Relaxed surfaces of O5Be3Li4 (Imm2)

Miller indices refer to the conventional cell with roughly a = 2.8 Å, b = 14.4 Å, c = 4.5 Å. A slab's termination, or an adsorbate's site, needn't be the most stable one. Unless it was free, the lattice is the bulk crystal's, which may come from another functional.

A (051) slab (30 Be, 40 Li and 50 O atoms), relaxed in r2SCAN with the first 46 atoms held:
120
Lattice="5.6573 0 0 1.4143 13.0817 0 0 0 26.022" pbc="T T F"
O 2.829 2.526 10.806
O 5.657 2.526 10.806
O 2.829 7.755 10.811
O 5.657 7.755 10.811
O 1.414 10.981 10.944
O 4.243 10.981 10.944
Li 1.414 8.971 11.066
Li 4.243 8.971 11.066
O 1.414 0.277 11.309
O 4.243 0.277 11.309
Be 2.829 11.706 11.584
Be 5.657 11.706 11.584
Be 2.829 1.156 11.714
Be 5.657 1.156 11.714
Li 1.414 3.251 11.815
Li 4.243 3.251 11.815
Li 1.414 5.398 12.338
Li 4.243 5.398 12.338
Be 2.829 7.716 12.485
Be 5.657 7.716 12.485
Li 1.414 10.319 12.817
Li 4.243 10.319 12.817
O 1.414 8.45 12.963
O 4.243 8.45 12.963
O 2.829 6.201 13.198
O 5.657 6.201 13.198
O 2.829 11.43 13.203
O 5.657 11.43 13.203
O 2.829 1.575 13.336
O 5.657 1.575 13.336
Li 1.414 12.647 13.459
Li 4.243 12.647 13.459
O 1.414 3.953 13.702
O 4.243 3.953 13.702
Be 1.414 2.3 13.976
Be 4.243 2.3 13.976
Be 2.829 4.832 14.106
Be 5.657 4.832 14.106
Li 1.414 6.927 14.207
Li 4.243 6.927 14.207
Li 1.414 9.073 14.73
Li 4.243 9.073 14.73
Be 2.829 11.391 14.877
Be 5.657 11.391 14.877
Li 2.829 0.912 15.209
Li 5.657 0.912 15.209
Li 5.657 6.571 7.592
Li 2.831 11.007 7.625
Li 5.654 11.005 7.636
Li 1.375 3.102 7.797
Li 4.282 3.101 7.799
Be 2.829 0.421 7.979
Be 5.657 0.401 7.979
O 1.406 1.088 8.048
O 4.251 1.088 8.047
O 5.657 4.254 8.324
O 1.415 11.95 8.334
O 4.242 11.963 8.333
O 2.828 3.936 8.453
Li 1.556 5.258 8.638
Li 4.101 5.258 8.637
O 1.38 7.318 8.567
O 4.277 7.317 8.567
O 2.83 9.738 8.963
O 5.656 9.752 8.991
Be 2.829 7.984 9.063
Be 5.657 8.06 9.187
Be 1.422 10.476 9.37
Be 4.235 10.474 9.372
Li 2.828 12.537 9.53
Li 5.657 12.528 9.532
Li 1.421 1.881 9.866
Li 4.236 1.876 9.868
Be 5.657 4.146 10.031
Be 2.829 4.022 10.074
Li 1.414 6.658 10.397
Li 4.243 6.657 10.397
O 1.419 4.776 10.564
O 4.238 4.777 10.564
O 4.249 12.121 15.284
O 1.396 12.141 15.385
O 1.407 2.006 15.61
O 4.248 2.066 15.615
O 2.834 9.873 15.65
O 5.654 9.866 15.645
O 2.824 5.216 15.704
O 5.66 5.214 15.705
Li 2.744 3.333 15.876
Li 5.732 3.331 15.876
O 1.413 7.611 16.043
O 4.244 7.604 16.045
Be 1.413 5.84 16.422
Be 4.241 5.818 16.421
Be 2.833 8.353 16.419
Be 5.652 8.359 16.414
Li 1.413 10.652 16.478
Li 4.257 10.791 16.511
Be 1.42 1.912 17.242
Be 4.23 2.279 17.172
Li 6.82 12.927 17.21
O 2.823 2.546 17.773
O 5.646 2.53 17.775
O 1.412 5.648 18.002
O 4.241 5.621 18
O 1.362 0.205 18.114
Li 2.81 4.451 18.133
Li 5.671 4.454 18.12
O 2.828 8.661 18.172
O 5.655 8.689 18.184
Li 2.833 6.723 18.394
Li 5.649 6.733 18.39
Be 1.425 9.338 18.393
Be 4.229 9.338 18.408
O 1.436 10.922 18.423
Be 2.855 11.794 18.436
O 4.217 10.912 18.52
Be 5.638 11.646 18.726
O 4.323 0.024 18.811
Li 2.864 0.975 18.79
Li 5.671 1.155 19.068

A (010) slab (6 Be, 8 Li and 10 O atoms), relaxed in r2SCAN:
24
Lattice="2.8287 0 0 0 4.3855 0 0 0 27.342" pbc="T T F"
O 0 4.309 7.186
Be 1.414 0.49 7.413
Li 0 2.639 8.034
O 1.414 1.552 8.639
Li 0 0.434 9.09
Be 1.414 2.428 10.075
O 0 3.279 10.126
Li 0 0.348 11.294
O 1.414 1.493 11.512
Li 0 2.649 11.967
Be 1.414 0.861 13.037
O 0 4.29 13.188
O 1.414 2.098 14.154
Be 0 3.054 14.305
Li 1.414 0.457 15.375
O 0 3.686 15.83
Li 1.414 2.541 16.048
O 1.414 1.086 17.216
Be 0 0.235 17.267
Li 1.414 2.627 18.252
O 0 3.745 18.703
Li 1.414 0.446 19.308
Be 0 2.682 19.929
O 1.414 2.116 20.156

A (051) slab (15 Be, 20 Li and 25 O atoms), relaxed in r2SCAN with the first 20 atoms held:
60
Lattice="2.8287 0 0 1.4143 13.0817 0 0 0 25.4988" pbc="T T F"
O 2.829 9.684 10.786
Be 2.829 8.031 11.061
Be 1.414 10.563 11.19
Li 2.829 12.658 11.292
Li 1.414 1.722 11.815
Be 2.829 4.04 11.962
Li 1.414 6.643 12.294
O 1.414 4.775 12.44
O 2.829 2.526 12.675
O 2.829 7.755 12.68
O 1.414 10.981 12.813
Li 1.414 8.971 12.935
O 1.414 0.277 13.179
Be 2.829 11.706 13.453
Be 2.829 1.156 13.583
Li 1.414 3.251 13.684
Li 1.414 5.398 14.207
Be 2.829 7.716 14.354
Li 1.414 10.319 14.686
O 1.414 8.45 14.832
Li 2.829 7.307 7.12
Li 2.829 12.501 7.269
Be 1.414 9.817 7.458
O 2.829 10.497 7.54
Li 1.414 1.76 7.811
O 1.414 8.283 7.815
O 2.829 0.389 7.899
O 1.414 3.702 8.08
Be 2.829 4.324 8.474
O 2.829 6.087 8.515
Be 1.414 6.811 8.875
Li 2.829 8.881 8.996
Li 2.829 11.361 9.324
Be 2.829 0.477 9.507
Li 1.414 2.957 9.818
O 1.414 1.083 10.09
O 1.414 11.898 10.34
O 2.829 4.021 10.373
O 1.414 7.37 10.442
Li 1.414 5.155 10.459
O 2.829 1.502 15.227
O 2.829 6.171 15.182
O 2.829 11.432 15.151
Li 1.414 12.746 15.188
O 1.414 3.895 15.559
Be 1.414 2.12 15.915
Be 2.829 4.62 15.897
Li 1.414 6.928 15.987
Li 1.414 9.204 16.624
Be 2.829 11.645 16.696
O 1.414 11.889 17.334
O 1.414 1.905 17.507
Li 2.829 0.757 17.584
O 2.829 4.89 17.716
Li 2.829 2.98 17.905
Be 1.414 5.511 17.94
O 2.829 9.339 17.868
O 1.414 7.095 18.058
Be 2.829 7.854 18.141
Li 1.414 10.393 18.487

A (101) slab (15 Be, 20 Li and 25 O atoms), relaxed in r2SCAN with the first 17 atoms held:
60
Lattice="5.2186 0 0 -2.6093 7.1365 0 0 0 24.6981" pbc="T T F"
Be 4.909 0 10.445
Li 2.443 1.141 10.537
Li -0.167 5.995 10.537
Li 4.376 1.874 11.784
Li 1.767 5.263 11.784
Be 2.088 2.932 11.991
Be -0.521 4.204 11.991
O 4.879 0 12.108
O 2.636 1.424 12.345
O 0.027 5.712 12.345
O 0.517 3.073 12.661
O 3.126 4.064 12.661
Be 3.376 0 12.822
Li 0.909 1.141 12.914
Li -1.7 5.995 12.914
Li 2.843 1.874 14.161
Li 0.234 5.263 14.161
Li 2.227 1.684 6.791
Li -0.382 5.453 6.791
O 2.707 0 7.342
Be -0.015 2.905 7.438
Be 2.594 4.232 7.438
O 0.526 1.481 7.517
O 3.136 5.656 7.517
O 3.605 3.037 7.568
O 0.996 4.099 7.568
Be 1.254 0 7.973
Li 3.971 1.125 8.039
Li 1.362 6.012 8.039
Li 0.726 1.799 9.396
Li -1.884 5.337 9.396
O 1.168 0 9.689
Be 3.634 2.91 9.723
Be 1.024 4.227 9.723
O 4.166 1.444 9.91
O 1.557 5.692 9.91
O 2.065 3.074 10.171
O -0.545 4.062 10.171
Be 0.515 2.947 14.379
Be 3.124 4.189 14.379
O 3.357 0 14.483
O 1.088 1.427 14.786
O -1.521 5.71 14.786
O -1.016 3.092 14.88
O 1.594 4.045 14.88
Be 1.844 0 15.278
Li 4.56 1.292 15.516
Li 1.95 5.845 15.516
Li 1.477 2.577 16.396
Li -1.132 4.56 16.396
O 1.937 0 16.957
Be 0.454 0 17.458
O -0.327 1.339 17.518
O 2.283 5.797 17.518
O 3.054 3.176 17.676
O 0.445 3.96 17.676
Li 3.023 1.275 17.775
Be -0.617 2.845 17.751
Be 1.992 4.292 17.751
Li 0.414 5.862 17.775

A (100) slab (24 Be, 32 Li and 40 O atoms), relaxed in r2SCAN:
96
Lattice="4.3855 0 0 0 14.2729 0 0 0 23.9603" pbc="T T F"
O 3.265 0 6.929
Li 2.667 1.841 6.912
Li 2.667 12.432 6.912
Li 0.258 1.222 6.962
Li 0.258 13.051 6.962
O 3.699 5.728 7.115
O 3.699 8.545 7.115
O 4.129 3.023 7.157
O 4.129 11.25 7.157
Be 3.261 4.277 7.338
Be 4.306 7.136 7.293
Be 3.261 9.996 7.338
Be 2.4 0 8.298
O 1.491 1.435 8.29
O 1.491 12.837 8.29
Be 0.808 2.941 8.395
Be 0.808 11.332 8.395
O 2.065 4.105 8.482
Li 0.516 5.3 8.538
Li 2.507 6.007 8.5
O 1.023 7.136 8.52
Li 2.507 8.265 8.5
Li 0.516 8.972 8.538
O 2.065 10.168 8.482
Li 2.656 1.881 9.722
Li 2.656 12.392 9.722
O 3.244 0 9.753
Li 0.358 1.141 9.761
Li 0.358 13.132 9.761
O 4.274 3.083 9.866
Be 3.036 4.215 9.93
O 3.681 5.72 9.937
O 3.681 8.552 9.937
Be 3.036 10.058 9.93
O 4.274 11.19 9.866
Be 0.166 7.136 9.963
Be 2.381 0 11.171
O 1.502 1.425 11.177
Be 0.844 2.933 11.231
Be 0.844 11.34 11.231
O 1.502 12.848 11.177
O 2.081 4.07 11.305
O 2.081 10.203 11.305
Li 0.463 5.256 11.372
Li 2.546 5.998 11.359
O 1.058 7.136 11.361
Li 2.546 8.275 11.359
Li 0.463 9.017 11.372
O 3.25 0 12.599
Li 0.353 1.138 12.602
Li 2.656 1.881 12.588
Li 2.656 12.392 12.588
Li 0.353 13.135 12.602
O 4.274 3.066 12.655
Be 3.037 4.204 12.729
Be 3.037 10.069 12.729
O 4.274 11.206 12.655
O 3.695 5.711 12.783
Be 0.188 7.136 12.789
O 3.695 8.561 12.783
Be 2.359 0 13.997
O 1.488 1.416 14.023
Be 0.843 2.922 14.03
Be 0.843 11.351 14.03
O 1.488 12.857 14.023
O 2.081 4.054 14.095
O 2.081 10.219 14.095
Li 0.464 5.256 14.238
Li 2.551 5.995 14.199
O 1.052 7.136 14.207
Li 2.551 8.277 14.199
Li 0.464 9.017 14.238
O 3.215 0 15.44
Li 2.709 1.836 15.422
Li 2.709 12.437 15.422
Li 0.315 1.129 15.461
O 4.258 3.032 15.478
O 4.258 11.241 15.478
Li 0.315 13.144 15.461
Be 3.001 4.195 15.565
Be 3.001 10.078 15.565
O 3.684 5.701 15.67
Be 0.208 7.136 15.662
O 3.684 8.572 15.67
Be 1.068 2.859 16.623
Be 1.068 11.414 16.623
Be 2.113 0 16.667
O 1.507 1.408 16.845
O 1.937 4.113 16.803
O 1.937 10.16 16.803
O 1.507 12.865 16.845
Li 0.474 5.296 17.048
Li 2.451 5.915 16.999
O 1.072 7.136 17.031
Li 2.451 8.358 16.999
Li 0.474 8.977 17.048

A (101) slab (45 Be, 60 Li and 75 O atoms), relaxed in r2SCAN with the first 51 atoms held:
180
Lattice="10.5927 0 0 0.9767 10.5475 0 0 0 24.6981" pbc="T T F"
Be 0.229 0.209 10.445
Be 4.085 3.724 10.445
Be 7.942 7.24 10.445
Li 2.82 1.027 10.537
Li 1.282 2.714 10.537
Li 6.677 4.543 10.537
Li 5.139 6.23 10.537
Li 10.533 8.058 10.537
Li 8.995 9.745 10.537
Li 9.953 1.952 11.784
Li 5.741 2.698 11.784
Li 3.216 5.468 11.784
Li 9.598 6.214 11.784
Li 7.073 8.984 11.784
Li 2.862 9.73 11.784
Be 7.074 0.76 11.991
Be 8.145 3.458 11.991
Be 10.931 4.276 11.991
Be 1.409 6.974 11.991
Be 4.195 7.792 11.991
Be 5.266 10.49 11.991
O 0.251 0.229 12.108
O 4.108 3.745 12.108
O 7.964 7.261 12.108
O 2.868 0.687 12.345
O 0.949 2.792 12.345
O 6.725 4.203 12.345
O 4.805 6.308 12.345
O 10.581 7.719 12.345
O 8.662 9.824 12.345
O 5.545 0.897 12.661
O 8.141 1.923 12.661
O 9.401 4.413 12.661
O 1.404 5.438 12.661
O 2.665 7.929 12.661
O 5.261 8.954 12.661
Be 1.362 1.242 12.822
Be 5.218 4.757 12.822
Be 9.075 8.273 12.822
Li 9.152 0.231 12.914
Li 3.954 2.06 12.914
Li 2.415 3.747 12.914
Li 7.81 5.575 12.914
Li 6.272 7.263 12.914
Li 1.074 9.091 12.914
Li 3.018 0.216 14.161
Li 0.493 2.985 14.161
Li 6.874 3.731 14.161
Li 4.349 6.501 14.161
Li 10.731 7.247 14.161
Li 8.206 10.017 14.161
Li 3.346 0.771 6.805
Li 1.076 3.26 6.805
Li 7.202 4.287 6.805
Li 4.933 6.776 6.805
Li 11.059 7.803 6.805
Li 8.789 10.292 6.805
O 1.855 1.691 7.349
O 5.712 5.207 7.349
O 9.568 8.723 7.349
O 9.205 0.739 7.523
Be 5.823 1.378 7.452
O 4.465 2.066 7.523
Be 8.646 2.155 7.452
O 2.469 4.255 7.523
Be 9.68 4.894 7.452
O 8.321 5.582 7.523
Be 1.91 5.671 7.452
O 6.326 7.771 7.523
Be 2.943 8.41 7.452
O 1.585 9.098 7.523
Be 5.766 9.187 7.452
O 7.094 2.356 7.589
O 9.736 3.331 7.589
O 10.951 5.872 7.589
O 3 6.847 7.589
O 4.215 9.387 7.589
O 6.856 10.363 7.589
Li 1.675 0.009 8.042
Li 0.163 1.667 8.042
Be 2.928 2.669 7.98
Li 5.532 3.525 8.042
Li 4.02 5.183 8.042
Be 6.784 6.185 7.98
Li 9.388 7.041 8.042
Li 7.876 8.699 8.042
Be 10.641 9.701 7.98
Li 8.844 0.842 9.406
Li 4.534 1.697 9.406
Li 2.108 4.358 9.406
Li 8.39 5.213 9.406
Li 5.964 7.874 9.406
Li 1.654 8.729 9.406
Be 6.988 2.434 9.717
O 2.993 2.728 9.691
Be 9.804 3.218 9.717
Be 10.845 5.95 9.717
O 6.849 6.244 9.691
Be 3.068 6.734 9.717
Be 4.108 9.466 9.717
O 10.706 9.76 9.691
Be 6.924 10.25 9.717
O 10.398 1.775 9.91
O 5.606 3.158 9.91
O 3.662 5.291 9.91
O 9.463 6.674 9.91
O 7.518 8.807 9.91
O 2.727 10.19 9.91
O 6.995 0.881 10.171
O 8.259 3.368 10.171
O 10.851 4.397 10.171
O 1.523 6.884 10.171
O 4.115 7.913 10.171
O 5.379 10.4 10.171
Be 5.462 0.991 14.378
Be 8.227 1.831 14.378
Be 9.318 4.507 14.378
Be 1.491 5.347 14.378
Be 2.582 8.023 14.378
Be 5.347 8.863 14.378
O 1.376 1.254 14.483
O 5.232 4.77 14.483
O 9.089 8.286 14.483
O 8.828 0.322 14.785
O 4.014 1.729 14.785
O 2.092 3.837 14.785
O 7.87 5.245 14.785
O 5.948 7.353 14.785
O 1.134 8.761 14.785
O 6.691 1.916 14.879
O 9.261 2.97 14.879
O 10.547 5.432 14.879
O 2.525 6.486 14.879
O 3.811 8.948 14.879
O 6.381 10.001 14.879
Be 2.493 2.273 15.278
Be 6.35 5.789 15.278
Be 10.206 9.305 15.278
Li 10.208 1.399 15.516
Li 5.214 3.004 15.516
Li 3.472 4.915 15.516
Li 9.07 6.519 15.516
Li 7.328 8.431 15.516
Li 2.334 10.035 15.516
Li 4.499 0.612 16.391
Li 7.76 0.908 16.391
Li 8.356 4.128 16.391
Li 1.024 4.424 16.391
Li 1.619 7.644 16.391
Li 4.881 7.939 16.391
O 2.424 2.21 16.955
O 6.281 5.726 16.955
O 10.137 9.242 16.955
O 9.933 1.21 17.514
O 5.001 2.747 17.514
Be 3.521 3.21 17.456
O 3.197 4.726 17.514
O 8.857 6.263 17.514
Be 7.378 6.726 17.456
O 7.053 8.242 17.514
O 2.121 9.779 17.514
Be 11.234 10.242 17.456
O 6.196 0.29 17.669
Be 6.229 1.83 17.745
Be 9.133 2.518 17.745
O 7.597 2.627 17.669
O 10.053 3.806 17.669
Be 10.086 5.346 17.745
Be 2.397 6.034 17.745
O 0.861 6.143 17.669
O 3.317 7.322 17.669
Be 3.35 8.862 17.745
Be 6.253 9.55 17.745
O 4.717 9.659 17.669
Li 2.482 0.537 17.773
Li 0.764 2.422 17.773
Li 6.338 4.053 17.773
Li 4.62 5.937 17.773
Li 10.195 7.569 17.773
Li 8.477 9.453 17.773
